Relaxed structures from a DFT study of one added water molecule (whole or as two hydroxyls) in amorphous In-Zn oxide (In:Zn = 2:1)

They can include metastable forms and reference structures, such as a clean host or a free molecule. Learned potentials proposed many of the starting structures, and made any amorphous part.

A periodic cell (H2In48O97Zn24), relaxed in r2SCAN:
171
Lattice="13.0218 0 0 0 13.0218 0 0 0 13.0218" pbc="T T T"
O 3.7 4.805 0.221
In 0.018 7.573 0.228
O 2.773 1.083 0.348
O 2.198 7.693 0.402
O 10.933 8.067 0.604
O 5.263 1.998 0.717
Zn 10.371 6.169 0.698
O 2.537 10.996 0.652
Zn 12.889 4.576 0.799
In 7.124 2.858 0.941
Zn 3.262 9.286 0.926
In 5.721 5.917 1.007
Zn 7.211 8.85 0.97
O 0.375 12.893 0.96
In 3.335 2.961 1.128
O 10.942 4.154 1.054
O 6.396 12.249 1.087
O 1.092 3.197 1.208
O 5.193 9.399 1.308
O 7.528 6.992 1.425
O 10.214 0.101 1.481
O 11.612 10.449 1.501
In 8.43 11.87 1.496
O 0.397 6.253 1.852
In 2.349 12.636 1.889
O 8.503 9.869 2.216
In 2.388 6.799 2.358
In 12.076 12.205 2.411
O 8.468 2.78 2.537
In 10.619 8.929 2.509
O 6.229 4.35 2.557
O 4.457 6.621 2.644
O 10.404 6.331 2.682
O 2.708 8.883 2.906
O 3.11 3.828 3
Zn 9.51 1.066 3.097
In 10.356 4.107 3.059
In 5.766 12.568 3.109
O 3.778 0.111 3.232
In 8.402 6.805 3.326
In 4.869 8.741 3.298
O 1.006 11.667 3.332
O 7.902 12.913 3.358
O 12.398 8.542 3.691
O 1.041 1.388 3.815
In 12.561 6.425 3.774
In 1.286 3.458 3.858
O 12.395 4.34 3.923
In 4.651 4.82 3.862
O 5.812 10.585 3.891
O 6.814 7.982 4.035
In 1.153 9.787 4.094
O 11.194 12.896 4.07
O 10.512 2.369 4.175
In 7.359 3.368 4.227
O 1.718 6.322 4.267
O 9.583 8.511 4.314
In 7.856 9.92 4.327
O 8.715 4.995 4.385
Zn 12.283 1.441 4.517
Zn 2.319 0.055 4.679
O 5.444 3.354 5.278
O 5.769 12.858 5.312
O 4.339 8.71 5.42
O 4.781 6.053 5.532
O 8.929 11.303 5.48
O 11.461 6.394 5.614
Zn 10.864 11.79 5.616
Zn 7.751 13.02 5.555
O 8.039 2.031 5.688
In 11.305 8.544 5.716
In 2.784 7.233 5.818
O 12.201 10.439 5.826
In 4.801 10.871 5.843
O 2.749 11.452 5.822
Zn 4.929 1.488 5.922
O 1.522 4.075 5.853
O 1.411 8.779 5.851
Zn 9.57 5.776 6.049
In 6.168 7.704 6.036
O 3.036 1.176 6.162
In 10.124 2.225 6.277
O 12.325 2.353 6.301
O 6.771 9.758 6.424
In 12.551 4.539 6.471
O 8.063 6.874 6.631
O 10.726 0.245 6.849
Zn 2.092 2.629 6.94
O 10.413 4.27 6.942
In 4.846 4.684 7.095
H 9.02 8.054 7.072
O 9.635 8.842 7.261
In 0.809 10.214 7.272
Zn 2.769 12.694 7.43
Zn 12.695 0.864 7.483
Zn 7.347 2.561 7.544
In 8.38 10.664 7.473
O 3.1 6.213 7.644
O 12.333 8.232 7.566
O 7.863 12.741 7.62
H 12.607 7.311 7.718
O 5.728 1.556 7.751
O 0.847 12.336 7.842
O 6.705 4.448 7.994
O 4.788 11.101 8.005
O 3.598 3.438 8.132
O 5.659 7.571 8.12
O 9.139 2.227 8.251
O 0.248 5.343 8.289
O 1.148 2.171 8.58
In 7.402 6.361 8.6
Zn 5.802 9.479 8.611
In 9.745 0.163 8.728
O 2.314 9.386 8.682
In 6.07 12.685 8.777
In 9.679 4.15 8.956
In 10.886 9.051 9.043
O 9.805 10.997 9.004
In 2.189 4.727 9.075
O 9.464 6.227 9.088
In 3.575 7.603 9.115
O 12.576 10.299 9.106
O 3.577 0.054 9.188
O 11.725 0.804 9.304
Zn 4.79 2.219 9.268
O 7.066 10.733 9.329
Zn 2.405 1.414 9.931
In 3.54 10.985 9.935
In 12.981 12.216 9.873
In 12.721 2.49 10.151
O 12.037 7.691 10.24
In 0.793 8.962 10.215
O 4.597 9.065 10.231
O 11.259 4.006 10.293
O 3.931 5.446 10.267
In 12.617 5.71 10.316
O 6.166 1.01 10.464
O 1.87 7.154 10.454
O 8.43 3.622 10.578
O 7.3 6.933 10.618
O 9.004 0.121 10.695
O 1.033 4.104 10.721
O 1.607 11.049 10.74
Zn 7.877 1.76 10.923
Zn 9.413 7.129 10.878
O 9.753 9.047 10.923
In 8.426 10.794 10.864
O 0.931 0.866 11.043
O 3.868 2.416 10.973
Zn 6.029 8.24 11.368
Zn 7.62 5.191 11.453
Zn 4.667 4.108 11.561
O 4.627 11.787 11.605
O 11.89 11.809 11.741
In 3.129 6.444 11.997
In 4.7 0.757 12.125
O 11.652 1.979 12.159
In 10.136 3.574 12.171
O 9.423 5.65 12.169
O 0.049 9.349 12.236
O 7.035 9.695 12.22
In 10.355 0.269 12.36
O 12.437 5.815 12.407
In 10.969 9.927 12.494
O 6.368 4.383 12.627
O 4.98 7.184 12.566
In 0.793 11.273 12.642
O 8.686 2.048 12.75
O 9.329 11.312 12.679
In 0.639 1.651 12.954
Zn 5.578 10.856 12.982

A periodic cell (H2In48O97Zn24), relaxed in HSE06:
171
Lattice="13.0218 0 0 0 13.0218 0 0 0 13.0218" pbc="T T T"
O 3.689 4.802 0.224
In 0.038 7.567 0.224
O 2.761 1.084 0.359
O 2.207 7.69 0.414
O 10.96 8.061 0.61
O 5.245 2.017 0.677
Zn 10.377 6.169 0.688
O 2.513 10.986 0.652
Zn 12.882 4.586 0.831
In 7.101 2.864 0.938
Zn 3.267 9.293 0.944
O 10.931 4.158 1.044
In 5.715 5.917 1.018
Zn 7.199 8.854 0.984
O 0.368 12.879 0.953
In 3.312 2.963 1.13
O 6.43 12.23 1.109
O 1.093 3.192 1.162
O 5.194 9.412 1.331
O 7.506 6.992 1.445
O 10.21 0.091 1.46
O 11.57 10.442 1.519
In 8.453 11.851 1.502
O 0.407 6.279 1.863
In 2.344 12.62 1.879
O 8.511 9.862 2.227
In 2.388 6.823 2.374
In 12.078 12.188 2.403
O 8.439 2.788 2.53
In 10.632 8.896 2.515
O 6.209 4.351 2.565
O 4.447 6.619 2.65
O 10.384 6.329 2.675
O 2.722 8.889 2.921
O 3.1 3.813 3.011
In 10.358 4.114 3.049
Zn 9.502 1.08 3.068
In 5.785 12.539 3.111
O 3.798 0.089 3.187
In 8.396 6.802 3.324
In 4.882 8.74 3.31
O 0.996 11.638 3.3
O 7.917 12.901 3.355
O 12.403 8.527 3.708
O 1.048 1.393 3.828
O 12.411 4.338 3.831
In 12.584 6.414 3.788
In 1.284 3.449 3.88
In 4.639 4.818 3.862
O 5.834 10.574 3.911
O 11.209 12.898 4.05
O 6.824 7.981 4.053
In 1.155 9.783 4.086
O 10.499 2.381 4.161
In 7.358 3.379 4.222
O 1.726 6.362 4.283
O 9.591 8.499 4.309
In 7.868 9.906 4.328
O 8.711 4.999 4.375
Zn 12.275 1.448 4.512
Zn 2.387 0.094 4.665
O 5.452 3.368 5.273
O 5.778 12.866 5.294
O 4.358 8.711 5.422
O 4.771 6.049 5.532
O 8.925 11.28 5.484
Zn 7.756 13.019 5.545
O 11.474 6.374 5.61
Zn 10.859 11.801 5.602
O 8.044 2.048 5.678
In 11.295 8.529 5.712
In 2.794 7.266 5.824
O 12.167 10.422 5.843
O 2.816 11.499 5.797
Zn 4.94 1.491 5.924
O 1.475 4.085 5.855
O 1.449 8.835 5.855
In 4.826 10.881 5.852
Zn 9.563 5.765 6.049
In 6.171 7.706 6.045
O 3.043 1.214 6.17
In 10.121 2.231 6.268
O 12.305 2.364 6.295
O 6.774 9.756 6.447
In 12.538 4.541 6.518
O 8.054 6.866 6.641
O 10.718 0.256 6.843
Zn 2.08 2.653 6.955
O 10.411 4.268 6.957
In 4.839 4.688 7.085
H 9.025 8.046 7.097
O 9.639 8.826 7.277
In 0.767 10.201 7.286
Zn 2.753 12.702 7.414
Zn 12.683 0.868 7.491
Zn 7.346 2.572 7.53
O 12.334 8.236 7.548
In 8.391 10.66 7.473
O 7.878 12.731 7.616
O 3.1 6.261 7.651
H 12.62 7.329 7.73
O 5.738 1.547 7.753
O 0.832 12.308 7.83
O 6.679 4.454 7.99
O 4.81 11.131 8.016
O 3.576 3.476 8.132
O 5.664 7.58 8.121
O 9.141 2.225 8.24
O 0.257 5.362 8.3
O 1.106 2.132 8.561
In 7.386 6.351 8.595
Zn 5.813 9.498 8.604
In 9.747 0.16 8.722
O 2.303 9.406 8.688
In 6.104 12.684 8.777
In 9.675 4.131 8.968
In 10.897 9.05 9.047
O 9.809 10.99 8.997
In 2.203 4.785 9.093
O 9.436 6.193 9.088
In 3.571 7.649 9.111
O 12.575 10.289 9.126
O 3.542 0.056 9.186
Zn 4.765 2.198 9.242
O 11.721 0.782 9.313
O 7.091 10.738 9.336
Zn 2.375 1.419 9.926
In 3.542 11.008 9.939
In 12.985 12.209 9.869
In 12.711 2.478 10.149
O 12.068 7.676 10.203
In 0.8 8.961 10.224
O 4.605 9.09 10.218
O 11.255 3.989 10.295
O 3.923 5.449 10.289
In 12.601 5.69 10.321
O 6.165 0.986 10.46
O 1.916 7.193 10.472
O 8.43 3.605 10.577
O 7.291 6.916 10.607
O 9.028 0.12 10.695
O 1.023 4.095 10.679
O 1.607 11.055 10.739
Zn 7.875 1.739 10.938
Zn 9.385 7.118 10.863
O 9.777 9.035 10.922
In 8.446 10.77 10.861
O 0.91 0.871 11.047
O 3.866 2.408 10.95
Zn 6.027 8.234 11.364
Zn 7.625 5.175 11.457
Zn 4.646 4.101 11.579
O 4.601 11.801 11.627
O 11.897 11.792 11.742
In 3.15 6.458 12.01
In 4.676 0.769 12.105
O 11.637 1.966 12.161
In 10.123 3.557 12.177
O 9.43 5.639 12.161
O 0.048 9.342 12.241
O 7.039 9.688 12.219
In 10.37 0.245 12.348
O 12.474 5.819 12.404
In 10.974 9.917 12.507
O 6.363 4.398 12.64
O 4.987 7.188 12.583
In 0.793 11.267 12.631
O 9.336 11.294 12.668
O 8.661 2.067 12.759
In 0.626 1.634 12.957
Zn 5.603 10.872 12.977

A periodic cell (H2In48O97Zn24), relaxed in r2SCAN:
171
Lattice="13.0218 0 0 0 13.0218 0 0 0 13.0218" pbc="T T T"
O 3.684 4.825 0.212
In 0.006 7.601 0.229
O 2.747 1.086 0.37
O 2.178 7.691 0.408
O 10.923 8.081 0.604
O 5.235 2.011 0.719
Zn 10.318 6.197 0.695
O 2.505 10.981 0.655
Zn 12.862 4.604 0.76
In 7.098 2.872 0.944
Zn 3.238 9.277 0.941
O 10.919 4.182 1.044
In 5.699 5.93 1.005
Zn 7.193 8.844 0.985
O 0.362 12.868 0.968
In 3.305 2.983 1.108
O 6.383 12.255 1.109
O 1.057 3.219 1.198
O 5.166 9.406 1.323
O 7.515 6.987 1.431
O 10.213 0.093 1.5
O 11.631 10.427 1.52
In 8.416 11.871 1.51
O 0.36 6.262 1.849
In 2.336 12.619 1.898
O 8.489 9.872 2.219
In 2.355 6.781 2.365
In 12.071 12.191 2.428
O 8.439 2.749 2.54
In 10.574 8.919 2.513
O 6.219 4.356 2.552
O 10.383 6.361 2.671
O 4.426 6.622 2.651
O 2.66 8.874 2.927
O 3.075 3.861 2.983
In 10.332 4.092 3.045
Zn 9.486 1.051 3.105
In 5.755 12.559 3.131
O 3.753 0.05 3.269
In 8.37 6.792 3.349
In 4.837 8.75 3.308
O 1.016 11.656 3.387
O 7.896 12.884 3.387
O 12.33 8.537 3.726
O 1.027 1.388 3.799
In 1.252 3.461 3.838
In 12.483 6.43 3.759
O 12.357 4.344 3.936
In 4.643 4.806 3.857
O 5.791 10.585 3.918
O 6.779 7.995 4.014
In 1.049 9.731 4.089
O 11.209 12.858 4.103
O 10.505 2.343 4.159
In 7.359 3.366 4.234
O 8.741 4.962 4.342
O 1.649 6.362 4.276
O 9.531 8.497 4.315
In 7.844 9.92 4.343
Zn 12.271 1.424 4.512
Zn 2.283 0.038 4.693
O 5.451 3.363 5.283
O 5.765 12.848 5.332
O 4.33 8.728 5.433
O 4.735 6.046 5.523
O 8.977 11.273 5.481
O 11.392 6.408 5.605
Zn 7.767 12.982 5.575
O 8.024 2.016 5.695
Zn 10.925 11.746 5.656
O 1.493 4.088 5.83
In 2.824 7.195 5.788
In 11.183 8.546 5.789
O 12.3 10.384 5.835
Zn 4.948 1.497 5.92
O 1.46 8.777 5.9
In 4.811 10.877 5.881
In 6.161 7.712 6.025
O 2.717 11.472 5.957
O 3.038 1.21 6.126
Zn 9.527 5.801 6.07
In 10.107 2.208 6.266
O 12.31 2.363 6.282
In 12.507 4.537 6.432
O 6.791 9.755 6.444
O 7.855 6.602 6.522
H 0.464 8.103 6.779
O 10.746 0.231 6.862
Zn 2.097 2.662 6.923
O 10.387 4.258 6.925
In 4.866 4.707 7.116
In 1.037 10.452 7.194
O 9.828 8.914 7.337
O 12.735 7.912 7.441
Zn 12.674 0.928 7.499
Zn 7.329 2.577 7.548
In 8.479 10.585 7.482
Zn 2.838 12.832 7.483
O 3.074 6.218 7.649
O 7.91 12.683 7.606
O 5.737 1.519 7.751
H 12.855 6.969 7.752
O 0.89 12.485 7.883
O 4.811 11.14 8.028
O 3.607 3.439 8.116
O 6.652 4.399 8.118
O 5.635 7.582 8.112
O 9.125 2.218 8.245
O 0.21 5.375 8.253
O 1.161 2.289 8.603
In 7.408 6.373 8.555
Zn 5.818 9.486 8.606
In 9.741 0.18 8.745
O 2.375 9.454 8.654
In 6.146 12.672 8.78
In 9.666 4.137 8.948
O 12.639 10.308 8.942
In 2.17 4.716 9.056
O 9.45 6.202 9.073
In 3.594 7.615 9.107
In 10.884 9.161 9.081
O 9.819 11.071 9.117
O 3.58 0.102 9.245
O 11.724 0.841 9.313
Zn 4.792 2.203 9.263
O 7.103 10.707 9.326
In 3.554 11.007 9.944
In 12.958 12.224 9.858
Zn 2.387 1.465 9.954
O 12.056 7.734 10.098
In 0.808 8.992 10.133
In 12.715 2.521 10.18
O 4.608 9.085 10.232
O 11.246 4.025 10.293
O 3.907 5.459 10.259
In 12.584 5.741 10.295
O 1.88 7.205 10.431
O 6.162 1.002 10.468
O 8.433 3.62 10.591
O 7.285 6.944 10.585
O 8.99 0.16 10.717
O 1.014 4.169 10.722
O 1.59 11.07 10.714
Zn 9.379 7.141 10.839
Zn 7.857 1.775 10.945
In 8.421 10.804 10.89
O 3.87 2.437 10.979
O 9.752 9.048 10.954
O 0.913 0.894 11.052
Zn 7.6 5.203 11.427
Zn 6.029 8.249 11.363
Zn 4.663 4.136 11.546
O 4.605 11.795 11.636
O 11.879 11.815 11.722
In 3.11 6.463 11.983
In 4.684 0.77 12.123
O 11.635 1.996 12.177
In 10.107 3.592 12.168
O 9.4 5.673 12.153
O 0.025 9.347 12.177
O 7.024 9.704 12.241
In 10.336 0.287 12.374
O 12.412 5.864 12.378
In 10.958 9.939 12.512
O 6.356 4.4 12.62
O 4.966 7.198 12.56
In 0.779 11.263 12.623
O 9.327 11.329 12.697
O 8.669 2.061 12.773
In 0.611 1.638 12.981
Zn 5.564 10.86 13.002

A periodic cell (H2In48O97Zn24), relaxed in HSE06:
171
Lattice="13.0218 0 0 0 13.0218 0 0 0 13.0218" pbc="T T T"
O 3.669 4.825 0.216
In 0.023 7.596 0.218
O 2.736 1.087 0.387
O 2.185 7.692 0.418
O 10.949 8.077 0.613
O 5.219 2.027 0.68
Zn 10.328 6.198 0.687
O 2.478 10.974 0.657
Zn 12.856 4.614 0.781
In 7.073 2.88 0.942
O 10.909 4.187 1.04
In 5.694 5.931 1.017
Zn 7.182 8.851 1.001
Zn 3.24 9.288 0.963
O 0.354 12.856 0.964
In 3.282 2.986 1.107
O 6.413 12.233 1.136
O 1.058 3.217 1.152
O 5.165 9.419 1.348
O 10.203 0.086 1.482
O 7.494 6.989 1.453
O 11.588 10.427 1.536
In 8.437 11.853 1.518
O 0.366 6.286 1.853
In 2.331 12.604 1.891
O 8.496 9.866 2.233
In 2.351 6.812 2.377
In 12.072 12.179 2.423
O 8.406 2.759 2.534
In 10.587 8.895 2.521
O 6.196 4.358 2.559
O 10.372 6.36 2.668
O 4.412 6.618 2.655
O 2.672 8.881 2.946
O 3.072 3.819 3.001
In 10.335 4.101 3.042
Zn 9.47 1.068 3.075
In 5.769 12.522 3.138
O 3.765 0.003 3.244
In 8.371 6.794 3.347
In 4.85 8.746 3.321
O 1.007 11.633 3.364
O 7.904 12.873 3.388
O 12.34 8.523 3.733
O 1.026 1.394 3.815
In 12.499 6.421 3.766
In 1.253 3.453 3.865
O 12.37 4.342 3.876
In 4.625 4.802 3.852
O 5.809 10.569 3.946
O 6.79 7.991 4.034
O 10.488 2.354 4.147
In 1.047 9.729 4.089
O 11.222 12.859 4.086
In 7.357 3.378 4.229
O 8.734 4.968 4.329
O 1.661 6.38 4.282
O 9.544 8.489 4.313
In 7.856 9.904 4.351
Zn 12.258 1.432 4.508
Zn 2.323 0.055 4.687
O 5.455 3.369 5.274
O 5.765 12.844 5.322
O 4.347 8.722 5.438
O 4.72 6.033 5.523
O 8.977 11.25 5.485
O 11.398 6.393 5.597
Zn 10.928 11.755 5.645
Zn 7.769 12.978 5.567
O 8.026 2.032 5.685
O 1.455 4.093 5.838
In 2.834 7.212 5.787
In 11.189 8.536 5.793
O 12.294 10.371 5.838
Zn 4.952 1.493 5.918
O 1.483 8.802 5.894
In 4.82 10.88 5.893
In 6.166 7.711 6.037
O 2.742 11.482 5.959
O 3.04 1.231 6.133
Zn 9.519 5.79 6.072
In 10.101 2.212 6.26
O 12.286 2.374 6.276
In 12.493 4.538 6.462
O 7.846 6.598 6.534
O 6.799 9.748 6.469
H 0.483 8.105 6.761
O 10.739 0.242 6.858
Zn 2.084 2.679 6.94
O 10.382 4.255 6.938
In 4.859 4.695 7.098
In 1.033 10.451 7.192
O 9.856 8.92 7.346
O 12.753 7.904 7.405
Zn 12.667 0.942 7.513
Zn 7.328 2.582 7.537
In 8.495 10.58 7.482
Zn 2.817 12.84 7.479
O 7.924 12.675 7.602
O 3.076 6.266 7.656
H 12.88 6.973 7.738
O 5.742 1.513 7.75
O 0.873 12.462 7.872
O 4.832 11.17 8.036
O 3.579 3.474 8.12
O 6.628 4.403 8.104
O 5.64 7.593 8.117
O 9.125 2.216 8.236
O 0.215 5.397 8.252
O 1.115 2.231 8.581
In 7.389 6.356 8.554
Zn 5.835 9.507 8.599
In 9.745 0.178 8.741
O 2.376 9.482 8.656
In 6.179 12.673 8.775
In 9.662 4.12 8.958
O 12.647 10.3 8.953
In 2.188 4.788 9.067
O 9.42 6.171 9.072
In 3.599 7.665 9.097
In 10.899 9.167 9.088
O 9.821 11.068 9.116
O 3.549 0.108 9.248
Zn 4.769 2.177 9.244
O 11.719 0.82 9.326
O 7.126 10.717 9.335
In 12.962 12.217 9.852
Zn 2.358 1.475 9.954
In 3.558 11.03 9.95
O 12.087 7.724 10.063
In 0.817 8.997 10.135
In 12.705 2.511 10.177
O 4.62 9.113 10.22
O 11.242 4.01 10.294
O 3.9 5.468 10.282
In 12.564 5.726 10.287
O 1.933 7.255 10.444
O 6.162 0.979 10.461
O 8.433 3.609 10.589
O 7.277 6.929 10.576
O 9.015 0.164 10.718
O 1.002 4.164 10.664
O 1.59 11.077 10.714
Zn 9.356 7.132 10.825
In 8.44 10.781 10.889
Zn 7.857 1.759 10.957
O 3.868 2.43 10.961
O 9.777 9.038 10.953
O 0.893 0.904 11.061
Zn 7.606 5.19 11.436
Zn 6.029 8.245 11.361
Zn 4.64 4.132 11.564
O 4.58 11.81 11.659
O 11.886 11.8 11.722
In 3.134 6.486 11.994
In 4.664 0.782 12.104
O 9.41 5.665 12.148
O 11.619 1.986 12.183
In 10.095 3.579 12.176
O 0.023 9.344 12.18
O 7.029 9.698 12.243
In 10.351 0.266 12.363
O 12.451 5.866 12.365
In 10.963 9.931 12.526
O 6.349 4.416 12.633
O 4.976 7.205 12.58
In 0.778 11.259 12.611
O 9.332 11.314 12.688
O 8.643 2.086 12.781
In 0.597 1.623 12.987
Zn 5.588 10.875 12.999
